Relaxed surfaces of SrHf7N8 (Fm-3m)

Miller indices refer to the conventional cell with roughly a = 9.2 Å. A slab's termination, or an adsorbate's site, needn't be the most stable one. Unless it was free, the lattice is the bulk crystal's, which may come from another functional.

A (100) slab with Hf3N4Sr beyond the crystal's formula (Hf17N20Sr3), relaxed in r2SCAN:
40
Lattice="6.5013 0 0 0 6.5013 0 0 0 24.5943" pbc="T T F"
Sr 3.251 3.251 6.916
Hf 0 0 7.799
N 1.551 1.551 7.757
N 4.95 1.551 7.757
N 1.551 4.95 7.757
N 4.95 4.95 7.757
Hf 3.251 0 7.899
Hf 0 3.251 7.899
N 0 0 9.839
N 3.251 0 10.027
Hf 1.687 1.687 9.994
Hf 4.815 1.687 9.994
N 0 3.251 10.027
N 3.251 3.251 10.017
Hf 1.687 4.815 9.994
Hf 4.815 4.815 9.994
Sr 0 0 12.297
Hf 3.251 0 12.297
N 1.71 1.71 12.297
N 4.792 1.71 12.297
Hf 0 3.251 12.297
Hf 3.251 3.251 12.297
N 1.71 4.792 12.297
N 4.792 4.792 12.297
N 3.251 0 14.567
Hf 1.687 1.687 14.601
Hf 4.815 1.687 14.601
N 0 3.251 14.567
N 3.251 3.251 14.578
Hf 1.687 4.815 14.601
Hf 4.815 4.815 14.601
N 0 0 14.756
Hf 3.251 0 16.695
Hf 0 3.251 16.695
Hf 0 0 16.795
N 1.551 1.551 16.837
N 4.95 1.551 16.837
N 1.551 4.95 16.837
N 4.95 4.95 16.837
Sr 3.251 3.251 17.679

A (100) slab with Hf4N8Sr2 beyond the crystal's formula (Hf32N40Sr6), relaxed in r2SCAN:
78
Lattice="6.5013 0 0 0 13.0027 0 0 0 24.5943" pbc="T T F"
Sr 3.251 3.251 6.86
Sr 3.251 9.752 7.188
N 1.536 1.631 7.809
N 4.966 1.631 7.809
N 1.536 4.87 7.809
N 4.966 4.87 7.809
Hf 0 6.513 7.798
N 1.697 7.797 7.842
N 4.804 7.797 7.842
N 1.697 11.707 7.842
N 4.804 11.707 7.842
Hf 0 12.991 7.798
Hf 3.251 0.115 7.947
Hf 0 3.251 7.903
Hf 3.251 6.386 7.947
N 0 6.515 9.841
N 0 12.989 9.841
Hf 1.611 8.208 9.926
Hf 4.891 8.208 9.926
N 3.251 9.752 9.929
Hf 1.611 11.296 9.926
Hf 4.891 11.296 9.926
N 3.251 0.03 10.029
N 0 3.251 9.972
N 3.251 6.472 10.029
Hf 1.667 1.72 10.063
Hf 4.834 1.72 10.063
N 3.251 3.251 10.066
Hf 1.667 4.782 10.063
Hf 4.834 4.782 10.063
N 0 9.752 10.065
Hf 0 3.251 12.239
N 1.717 8.197 12.213
N 4.784 8.197 12.213
N 1.717 11.307 12.213
N 4.784 11.307 12.213
Sr 0 0 12.297
Hf 3.251 0 12.297
Hf 3.251 3.251 12.34
Sr 0 6.501 12.297
Hf 3.251 6.501 12.297
Hf 3.251 9.752 12.254
N 1.717 1.696 12.381
N 4.784 1.696 12.381
N 1.717 4.806 12.381
N 4.784 4.806 12.381
Hf 0 9.752 12.355
N 0 3.251 14.529
Hf 1.667 8.221 14.531
Hf 4.834 8.221 14.531
N 3.251 9.752 14.529
Hf 1.667 11.283 14.531
Hf 4.834 11.283 14.531
N 3.251 6.531 14.565
N 0 9.752 14.622
N 3.251 12.973 14.565
Hf 1.611 1.707 14.669
Hf 4.891 1.707 14.669
N 3.251 3.251 14.666
Hf 1.611 4.794 14.669
Hf 4.891 4.794 14.669
N 0 0.013 14.753
N 0 6.488 14.753
Hf 3.251 6.616 16.648
Hf 3.251 12.888 16.648
Hf 0 9.752 16.692
Hf 0 0.012 16.796
N 1.697 1.295 16.752
N 4.804 1.295 16.752
N 1.697 5.206 16.752
N 4.804 5.206 16.752
Hf 0 6.49 16.796
N 1.536 8.133 16.785
N 4.966 8.133 16.785
N 1.536 11.371 16.785
N 4.966 11.371 16.785
Sr 3.251 3.251 17.407
Sr 3.251 9.752 17.734

A (100) slab with Hf6N8Sr4 beyond the crystal's formula (Hf34N40Sr8), relaxed in r2SCAN:
82
Lattice="6.5013 0 0 0 13.0027 0 0 0 33.7885" pbc="T T F"
Sr 5.465 11.696 9.443
Sr 3.259 3.217 11.448
Sr 3.183 9.725 11.466
N 4.96 11.464 12.266
Hf 0.027 0.041 12.41
N 1.564 1.574 12.385
N 4.977 1.599 12.395
N 1.56 4.937 12.352
N 4.939 4.936 12.356
Hf 6.498 6.485 12.402
N 1.534 8.027 12.365
N 4.931 8.019 12.367
Hf 6.465 9.72 12.412
N 1.565 11.48 12.382
Hf 3.244 12.996 12.43
Hf 0.002 3.25 12.521
Hf 3.254 6.475 12.51
N 6.499 6.49 14.439
N 6.497 12.997 14.447
Hf 4.828 11.329 14.544
Hf 1.697 1.686 14.606
Hf 4.814 1.674 14.602
N -0.001 3.25 14.643
N 3.256 3.247 14.639
Hf 1.69 4.808 14.604
Hf 4.815 4.809 14.606
N 3.249 6.501 14.628
Hf 1.675 8.189 14.582
Hf 4.812 8.194 14.58
N 3.244 9.756 14.595
N 6.496 9.758 14.586
Hf 1.676 11.32 14.569
N 3.256 12.997 14.598
Sr 0 0 16.894
Hf 3.251 0 16.894
N 1.715 1.707 16.914
N 4.79 1.708 16.908
Hf 0.009 3.245 16.904
Hf 3.252 3.244 16.916
N 1.71 4.787 16.906
N 4.795 4.786 16.907
Sr 0 6.501 16.894
Hf 3.251 6.501 16.894
N 1.706 8.216 16.882
N 4.791 8.215 16.883
Hf 3.25 9.759 16.872
Hf 6.493 9.758 16.885
N 1.711 11.295 16.881
N 4.786 11.296 16.875
N 0.001 9.753 19.146
N 3.245 9.756 19.149
N 3.246 0.006 19.191
Hf 1.673 1.674 19.244
Hf 4.826 1.682 19.219
N 0.005 3.245 19.203
N 3.258 3.247 19.194
Hf 1.689 4.808 19.208
Hf 4.826 4.814 19.206
N 3.252 6.501 19.16
Hf 1.686 8.194 19.182
Hf 4.812 8.194 19.185
Hf 1.687 11.328 19.187
Hf 4.804 11.317 19.182
N 0.005 0.006 19.342
N 0.002 6.512 19.349
Hf 3.247 6.528 21.278
Hf 6.499 9.753 21.268
Hf 3.258 0.006 21.359
N 4.937 1.523 21.407
Hf 0.036 3.282 21.377
N 1.571 4.983 21.422
N 4.967 4.975 21.423
Hf 0.003 6.518 21.386
N 1.563 8.067 21.432
N 4.941 8.066 21.437
N 1.525 11.403 21.394
N 4.937 11.429 21.404
Hf 6.475 12.962 21.378
N 1.541 1.538 21.522
Sr 3.318 3.278 22.323
Sr 3.242 9.786 22.341
Sr 1.036 1.307 24.346

A (100) slab with Hf3N4Sr3 beyond the crystal's formula (Hf17N20Sr5), relaxed in r2SCAN:
42
Lattice="6.5013 0 0 0 6.5013 0 0 0 33.7885" pbc="T T F"
Sr 5.36 5.36 9.406
Sr 3.188 3.188 11.384
N 4.95 4.95 12.277
Hf 0.027 0.027 12.417
N 1.55 1.55 12.398
N 4.952 1.561 12.393
Hf 6.467 3.251 12.436
N 1.561 4.952 12.393
Hf 3.251 6.467 12.436
N 6.494 6.494 14.451
Hf 1.686 1.686 14.595
Hf 4.815 1.682 14.587
N 3.251 3.251 14.622
N 6.499 3.253 14.6
Hf 1.682 4.815 14.587
Hf 4.824 4.824 14.567
N 3.253 6.499 14.6
Sr 0 0 16.894
Hf 3.251 0 16.894
N 1.711 1.711 16.895
N 4.79 1.712 16.894
Hf 0 3.251 16.894
Hf 3.251 3.251 16.894
N 1.712 4.79 16.894
N 4.79 4.79 16.893
N 3.249 0.003 19.188
Hf 1.677 1.677 19.222
Hf 4.819 1.686 19.201
N 0.003 3.249 19.188
N 3.251 3.251 19.167
Hf 1.686 4.819 19.201
Hf 4.815 4.815 19.193
N 0.007 0.007 19.338
Hf 3.251 0.035 21.353
N 4.94 1.549 21.395
Hf 0.035 3.251 21.353
N 1.549 4.94 21.395
N 4.951 4.951 21.39
Hf 6.474 6.474 21.371
N 1.551 1.551 21.511
Sr 3.314 3.314 22.404
Sr 1.141 1.141 24.383
